Relaxed structures: Fm-3m Ag(100) on I4/mmm TaNi2(001)

5 cells of Ag(100) on 4 of TaNi2(001), with [031] along [010]; the film is strained by −2.9% and −2.9% in the plane and +3.8% along its normal. The learned potential PET-MAD placed the film on the substrate, for up to three pairs of terminations. DFT then relaxed up to 6 Å on each side of the interface, with the rest of the substrate held and the rest of the film rigid, and the same atoms of each slab alone.

The interface (Ag30Ni24Ta12), relaxed in r2SCAN+rVV10:
66
Lattice="6.2696 0 0 0 6.2696 0 0 0 36" pbc="T T F"
Ni 1.562 1.565 6.561
Ni 4.697 1.565 6.561
Ni 1.562 4.7 6.561
Ni 4.697 4.7 6.561
Ta 3.13 3.131 7.787
Ta 6.265 3.131 7.787
Ta 3.13 6.266 7.787
Ta 6.265 6.266 7.787
Ni 1.565 1.569 9.139
Ni 4.7 1.569 9.139
Ni 1.565 4.704 9.139
Ni 4.7 4.704 9.139
Ni 3.133 0.001 10.405
Ni 6.267 0.001 10.405
Ni 3.133 3.136 10.405
Ni 6.267 3.136 10.405
Ta 1.567 1.567 11.71
Ta 4.702 1.567 11.71
Ta 1.567 4.702 11.71
Ta 4.702 4.702 11.71
Ni 3.135 0 13.029
Ni 0 3.136 13.03
Ni 3.134 3.134 13.026
Ni 6.268 6.268 13.013
Ni 1.605 1.594 14.3
Ni 4.672 1.605 14.301
Ni 1.594 4.666 14.3
Ni 4.665 4.673 14.301
Ta 6.267 0 15.525
Ta 6.269 3.133 15.619
Ta 3.134 6.268 15.62
Ta 3.134 3.136 15.706
Ni 4.706 1.43 16.836
Ni 1.432 1.556 16.832
Ni 4.844 4.709 16.837
Ni 1.553 4.84 16.833
Ag 6.253 0.013 18.642
Ag 2.655 1.268 18.936
Ag 4.99 2.7 18.919
Ag 1.216 3.6 18.923
Ag 3.555 5.042 18.905
Ag 4.398 0.637 21.002
Ag 0.594 1.863 21.003
Ag 5.62 4.44 20.999
Ag 1.821 5.663 21.001
Ag 3.109 3.156 21.053
Ag 6.244 0.017 23.141
Ag 2.486 1.268 23.122
Ag 4.994 2.529 23.123
Ag 1.223 3.776 23.123
Ag 3.732 5.038 23.124
Ag 4.363 0.645 25.235
Ag 0.601 1.899 25.235
Ag 3.109 3.153 25.235
Ag 5.617 4.407 25.235
Ag 1.855 5.661 25.235
Ag 6.237 0.012 27.359
Ag 2.475 1.266 27.359
Ag 4.983 2.52 27.359
Ag 1.221 3.774 27.359
Ag 3.729 5.028 27.359
Ag 4.355 0.64 29.452
Ag 0.593 1.894 29.452
Ag 3.101 3.147 29.452
Ag 5.609 4.402 29.452
Ag 1.847 5.655 29.452

The strained slab of Fm-3m Ag(100) alone (Ag30), relaxed in r2SCAN+rVV10:
30
Lattice="6.2696 0 0 0 6.2696 0 0 0 24" pbc="T T F"
Ag 6.238 0.018 6.723
Ag 2.477 1.272 6.723
Ag 4.984 2.526 6.723
Ag 1.223 3.78 6.723
Ag 3.731 5.034 6.723
Ag 4.359 0.645 8.817
Ag 0.597 1.899 8.817
Ag 3.105 3.152 8.817
Ag 5.613 4.406 8.817
Ag 1.851 5.66 8.817
Ag 6.242 0.018 10.94
Ag 2.481 1.272 10.94
Ag 4.988 2.526 10.94
Ag 1.227 3.78 10.94
Ag 3.734 5.034 10.94
Ag 4.364 0.647 13.059
Ag 0.602 1.901 13.059
Ag 3.11 3.154 13.059
Ag 5.618 4.408 13.059
Ag 1.856 5.662 13.059
Ag 6.238 0.014 15.184
Ag 2.476 1.268 15.184
Ag 4.984 2.522 15.184
Ag 1.222 3.776 15.184
Ag 3.73 5.03 15.184
Ag 4.356 0.641 17.277
Ag 0.594 1.895 17.277
Ag 3.102 3.149 17.277
Ag 5.61 4.403 17.277
Ag 1.848 5.657 17.277
